Relaxed structures from a DFT study of Sc in place of Al paired with O in place of N at the 180° domain wall on (10-10) in wurtzite AlN

They can include metastable forms and reference structures, such as a clean host or a free molecule. Learned potentials proposed many of the starting structures, and made any amorphous part.

The defect with the wall at one place (Al107N107OSc, charge +1), relaxed in r2SCAN+rVV10:
216
Lattice="9.9454 0 0 0 9.3111 0 -0.0006 1.5534 24.2525" pbc="T T T"
N 2.727 2.241 0.943
Al 4.646 2.241 0.945
N 7.698 2.241 0.94
Al 9.618 2.241 0.942
N 2.727 5.346 0.942
Al 4.646 5.346 0.945
N 7.698 5.346 0.94
Al 9.618 5.346 0.942
N 2.726 8.449 0.943
Al 4.646 8.449 0.946
N 7.698 8.449 0.941
Al 9.618 8.449 0.944
N 0.256 0.69 1.811
Al 2.143 0.69 1.8
N 5.229 0.69 1.814
Al 7.116 0.69 1.799
N 0.257 3.794 1.808
Al 2.144 3.794 1.798
N 5.229 3.794 1.813
Al 7.116 3.794 1.797
N 0.256 6.897 1.811
Al 2.143 6.897 1.8
N 5.229 6.897 1.815
Al 7.116 6.897 1.799
N 2.734 0.69 3.603
Al 4.629 0.69 3.601
N 7.707 0.69 3.601
Al 9.601 0.691 3.597
N 2.735 3.794 3.6
Al 4.629 3.794 3.599
N 7.707 3.794 3.599
Al 9.601 3.794 3.593
N 2.734 6.898 3.603
Al 4.629 6.897 3.601
N 7.707 6.897 3.601
Al 9.601 6.897 3.597
N 0.248 2.245 4.488
Al 2.146 2.243 4.484
N 5.22 2.242 4.496
Al 7.118 2.243 4.484
N 0.248 5.343 4.488
Al 2.146 5.344 4.484
N 5.22 5.345 4.496
Al 7.118 5.345 4.484
N 0.248 8.449 4.49
Al 2.146 8.449 4.486
N 5.219 8.449 4.498
Al 7.118 8.449 4.485
N 2.734 2.244 6.287
Al 4.631 2.245 6.278
N 7.703 2.244 6.286
Al 9.599 2.249 6.267
N 2.734 5.344 6.287
Al 4.631 5.343 6.278
N 7.703 5.344 6.286
Al 9.599 5.338 6.267
N 2.73 8.449 6.294
Al 4.629 8.449 6.28
N 7.704 8.449 6.287
Al 9.601 8.449 6.27
N 0.244 0.7 7.159
Al 2.138 0.697 7.161
N 5.217 0.691 7.183
Al 7.114 0.692 7.165
N 0.244 3.794 7.18
Al 2.141 3.794 7.17
N 5.216 3.794 7.186
Al 7.113 3.794 7.173
N 0.244 6.887 7.159
Al 2.138 6.891 7.161
N 5.217 6.896 7.183
Al 7.114 6.896 7.165
Al 9.598 0.705 8.933
Al 9.598 6.883 8.933
N 2.735 0.702 8.979
Al 4.627 0.709 8.959
N 7.696 0.684 8.974
N 2.728 3.794 8.973
Al 4.63 3.794 8.969
N 7.701 3.794 8.976
Al 9.596 3.794 8.963
N 2.735 6.885 8.979
Al 4.627 6.879 8.959
N 7.696 6.903 8.974
N 0.296 8.45 9.753
Al 2.145 8.45 9.769
Al 7.062 8.45 9.833
N 0.233 2.24 9.871
N 5.219 2.243 9.876
Al 7.114 2.243 9.86
Al 2.127 2.252 9.855
N 0.233 5.348 9.871
Al 2.127 5.336 9.855
N 5.219 5.345 9.876
Al 7.114 5.345 9.86
N 5.158 8.45 9.863
N 2.746 2.25 11.645
N 2.746 5.338 11.645
N 7.702 2.233 11.665
Al 4.625 2.264 11.665
Al 9.596 2.265 11.674
Al 4.625 5.325 11.665
Al 9.596 5.323 11.674
N 7.702 5.355 11.665
O 2.732 8.449 11.666
Al 4.715 8.449 11.671
N 7.512 8.45 11.664
Sc 9.568 8.449 11.683
N 0.232 3.794 12.54
Al 2.146 3.794 12.534
N 5.214 3.794 12.546
Al 7.133 3.794 12.54
Al 7.056 6.872 12.546
Al 7.057 10.027 12.546
N 0.32 6.795 12.593
Al 2.196 6.827 12.583
N 5.123 6.888 12.564
N 5.123 10.011 12.564
N 0.319 10.104 12.593
Al 2.196 10.072 12.583
Al 0.332 3.794 14.427
N 2.257 3.795 14.406
Al 5.32 3.795 14.432
N 7.239 3.795 14.411
N 2.301 6.907 14.431
N 7.209 6.894 14.406
N 2.301 9.993 14.431
N 7.209 10.005 14.406
Al 0.371 6.882 14.462
Al 5.288 6.894 14.455
Al 0.371 10.018 14.462
Al 5.288 10.006 14.455
Al 7.812 2.241 15.286
N 9.703 2.246 15.303
Al 2.85 2.256 15.301
N 4.73 2.253 15.302
Al 2.85 5.333 15.301
N 4.73 5.336 15.302
Al 7.812 5.348 15.287
N 9.703 5.343 15.303
N 4.736 8.45 15.311
N 9.705 8.45 15.277
Al 2.86 8.45 15.321
Al 7.805 8.45 15.275
Al 0.353 2.247 17.104
N 2.249 2.244 17.082
Al 5.33 2.246 17.102
N 7.223 2.243 17.077
Al 0.353 5.342 17.104
N 2.249 5.345 17.082
Al 5.33 5.344 17.102
N 7.223 5.347 17.077
Al 0.349 8.45 17.098
N 2.244 8.45 17.089
Al 5.337 8.45 17.107
N 7.23 8.45 17.073
Al 2.837 3.795 17.987
N 4.735 3.795 17.982
Al 7.809 3.795 17.98
N 9.706 3.795 17.983
Al 2.837 6.897 17.986
N 4.735 6.898 17.978
Al 7.811 6.898 17.979
N 9.708 6.898 17.975
Al 2.837 10.004 17.986
N 4.735 10.003 17.978
Al 7.811 10.003 17.979
N 9.708 10.002 17.975
Al 0.348 3.795 19.781
N 2.247 3.795 19.77
Al 5.322 3.795 19.78
N 7.22 3.795 19.767
Al 0.349 6.899 19.777
N 2.247 6.898 19.769
Al 5.322 6.898 19.778
N 7.22 6.899 19.765
Al 0.349 10.002 19.777
N 2.247 10.003 19.769
Al 5.322 10.003 19.778
N 7.22 10.002 19.764
Al 2.839 2.243 20.663
N 4.733 2.243 20.664
Al 7.811 2.243 20.659
N 9.706 2.242 20.662
Al 2.839 5.347 20.663
N 4.733 5.347 20.664
Al 7.811 5.347 20.659
N 9.706 5.348 20.662
Al 2.839 8.45 20.662
N 4.733 8.45 20.662
Al 7.811 8.45 20.659
N 9.706 8.45 20.661
N 7.212 2.243 22.449
N 7.212 5.347 22.449
N 7.212 8.451 22.448
Al 0.352 2.243 22.462
N 2.239 2.243 22.451
Al 5.325 2.243 22.464
Al 0.352 5.347 22.462
N 2.239 5.347 22.452
Al 5.325 5.347 22.464
Al 0.352 8.451 22.462
N 2.239 8.451 22.45
Al 5.325 8.451 22.463
Al 2.823 3.795 23.318
N 4.743 3.795 23.322
Al 7.795 3.795 23.315
N 9.714 3.795 23.32
Al 2.823 6.899 23.317
N 4.743 6.899 23.322
Al 7.795 6.899 23.315
N 9.715 6.899 23.32
Al 2.823 10.002 23.318
N 4.743 10.002 23.323
Al 7.795 10.002 23.316
N 9.715 10.002 23.321

The defect with the wall at one place (Al107N107OSc, charge +1), relaxed in r2SCAN+rVV10:
216
Lattice="9.9454 0 0 0 9.3111 0 -0.0006 1.5534 24.2525" pbc="T T T"
N 2.728 2.241 0.942
Al 4.647 2.241 0.944
N 7.7 2.241 0.941
Al 9.619 2.241 0.943
N 2.728 5.346 0.942
Al 4.647 5.346 0.944
N 7.7 5.346 0.941
Al 9.619 5.346 0.943
N 2.728 8.449 0.942
Al 4.647 8.449 0.945
N 7.7 8.449 0.942
Al 9.619 8.449 0.945
N 0.258 0.69 1.812
Al 2.145 0.69 1.799
N 5.23 0.69 1.814
Al 7.117 0.69 1.799
N 0.258 3.793 1.808
Al 2.145 3.794 1.798
N 5.23 3.793 1.812
Al 7.117 3.794 1.797
N 0.258 6.897 1.812
Al 2.145 6.897 1.8
N 5.23 6.897 1.814
Al 7.117 6.897 1.799
N 2.736 0.69 3.603
Al 4.63 0.69 3.601
N 7.708 0.69 3.602
Al 9.603 0.691 3.598
N 2.736 3.794 3.6
Al 4.63 3.794 3.599
N 7.708 3.794 3.599
Al 9.602 3.794 3.593
N 2.736 6.898 3.603
Al 4.63 6.897 3.601
N 7.708 6.897 3.602
Al 9.603 6.897 3.598
N 0.249 2.245 4.489
Al 2.147 2.243 4.484
N 5.221 2.242 4.495
Al 7.119 2.243 4.485
N 0.249 5.343 4.489
Al 2.147 5.344 4.484
N 5.221 5.345 4.495
Al 7.119 5.345 4.485
N 0.249 8.449 4.491
Al 2.147 8.449 4.487
N 5.22 8.449 4.497
Al 7.119 8.449 4.485
N 2.735 2.244 6.287
Al 4.632 2.245 6.277
N 7.704 2.244 6.287
Al 9.6 2.25 6.267
N 2.735 5.344 6.287
Al 4.632 5.343 6.277
N 7.704 5.343 6.287
Al 9.6 5.338 6.267
N 2.731 8.449 6.294
Al 4.63 8.45 6.28
N 7.705 8.449 6.287
Al 9.602 8.449 6.271
N 0.245 0.701 7.16
Al 2.139 0.697 7.163
N 5.218 0.692 7.182
Al 7.115 0.692 7.167
N 0.245 3.794 7.183
Al 2.142 3.794 7.172
N 5.217 3.794 7.185
Al 7.114 3.794 7.175
N 0.245 6.887 7.16
Al 2.139 6.891 7.163
N 5.218 6.896 7.181
Al 7.115 6.896 7.167
Al 9.598 0.705 8.932
Al 9.598 6.883 8.932
N 2.735 0.703 8.979
Al 4.626 0.71 8.957
N 7.697 0.685 8.976
N 2.728 3.794 8.975
Al 4.63 3.794 8.967
N 7.701 3.794 8.977
Al 9.595 3.794 8.964
N 2.735 6.885 8.979
Al 4.626 6.878 8.957
N 7.697 6.903 8.976
N 0.301 8.45 9.751
Al 2.154 8.45 9.778
Al 7.062 8.45 9.837
N 0.234 2.24 9.875
N 5.218 2.243 9.874
Al 7.116 2.243 9.867
Al 2.13 2.251 9.861
N 0.234 5.349 9.875
Al 2.13 5.337 9.861
N 5.218 5.345 9.874
Al 7.116 5.345 9.867
N 5.157 8.45 9.86
N 2.736 2.244 11.652
N 7.696 2.237 11.671
Al 4.628 2.26 11.658
Al 9.598 2.267 11.673
N 2.736 5.344 11.652
Al 4.628 5.328 11.658
Al 9.598 5.321 11.673
N 7.696 5.351 11.671
O 2.719 8.448 11.668
Al 4.737 8.45 11.668
N 7.505 8.45 11.666
Sc 9.564 8.45 11.667
N 0.243 3.794 12.571
Al 2.133 3.794 12.562
N 5.217 3.794 12.567
Al 7.112 3.794 12.567
N 0.305 6.799 12.629
Al 2.156 6.825 12.606
N 5.157 6.885 12.575
Al 7.059 6.872 12.579
N 5.157 10.014 12.574
Al 7.06 10.027 12.579
N 0.305 10.1 12.629
Al 2.156 10.073 12.605
N 2.736 3.794 14.349
N 7.708 6.895 14.347
N 7.708 10.005 14.347
Al 4.628 3.794 14.373
N 7.713 3.794 14.354
Al 9.601 3.794 14.381
N 2.744 6.906 14.364
Al 4.626 6.895 14.397
Al 9.6 6.876 14.406
N 2.744 9.993 14.364
Al 4.626 10.004 14.397
Al 9.6 10.024 14.406
Al 2.154 2.249 15.243
N 5.211 2.245 15.233
Al 7.131 2.248 15.237
Al 2.154 5.339 15.244
N 5.211 5.343 15.233
Al 7.131 5.341 15.237
N 0.229 8.45 15.234
Al 2.146 8.45 15.245
N 5.217 8.45 15.231
Al 7.136 8.45 15.232
N 0.237 2.254 15.257
N 0.237 5.334 15.257
Al 0.342 2.247 17.136
N 2.264 2.243 17.108
Al 5.314 2.244 17.122
N 7.233 2.243 17.104
Al 0.342 5.342 17.136
N 2.264 5.346 17.108
Al 5.314 5.345 17.122
N 7.233 5.346 17.104
Al 0.334 8.45 17.128
N 2.256 8.45 17.106
Al 5.319 8.45 17.121
N 7.239 8.45 17.101
Al 2.846 3.795 17.98
N 4.731 3.795 17.98
Al 7.815 3.795 17.977
N 9.701 3.794 17.992
Al 2.843 6.899 17.977
N 4.73 6.9 17.977
Al 7.815 6.897 17.975
N 9.702 6.897 17.983
Al 2.843 10.001 17.977
N 4.73 10.001 17.976
Al 7.815 10.003 17.975
N 9.702 10.003 17.983
Al 0.354 3.795 19.788
N 2.25 3.795 19.769
Al 5.327 3.795 19.782
N 7.221 3.795 19.767
Al 0.353 6.899 19.784
N 2.249 6.899 19.767
Al 5.326 6.899 19.78
N 7.222 6.899 19.765
Al 0.353 10.002 19.784
N 2.249 10.002 19.767
Al 5.326 10.002 19.78
N 7.221 10.002 19.765
Al 2.84 2.242 20.66
N 4.735 2.242 20.661
Al 7.812 2.243 20.659
N 9.707 2.241 20.664
Al 2.84 5.347 20.66
N 4.735 5.347 20.661
Al 7.812 5.347 20.659
N 9.707 5.348 20.664
Al 2.839 8.45 20.66
N 4.735 8.45 20.661
Al 7.812 8.45 20.658
N 9.707 8.45 20.663
N 7.213 2.243 22.449
N 7.213 5.347 22.449
N 2.241 8.451 22.45
N 7.213 8.451 22.449
Al 0.354 2.242 22.465
N 2.241 2.243 22.45
Al 5.327 2.243 22.463
Al 0.354 5.347 22.465
N 2.241 5.347 22.45
Al 5.327 5.347 22.463
Al 0.354 8.451 22.464
Al 5.327 8.45 22.462
Al 2.825 3.795 23.316
N 4.744 3.795 23.321
Al 7.797 3.795 23.315
N 9.716 3.795 23.32
Al 2.825 6.899 23.317
N 4.744 6.899 23.321
Al 7.797 6.899 23.316
N 9.716 6.899 23.321
Al 2.825 10.002 23.317
N 4.744 10.002 23.321
Al 7.797 10.002 23.316
N 9.716 10.002 23.322
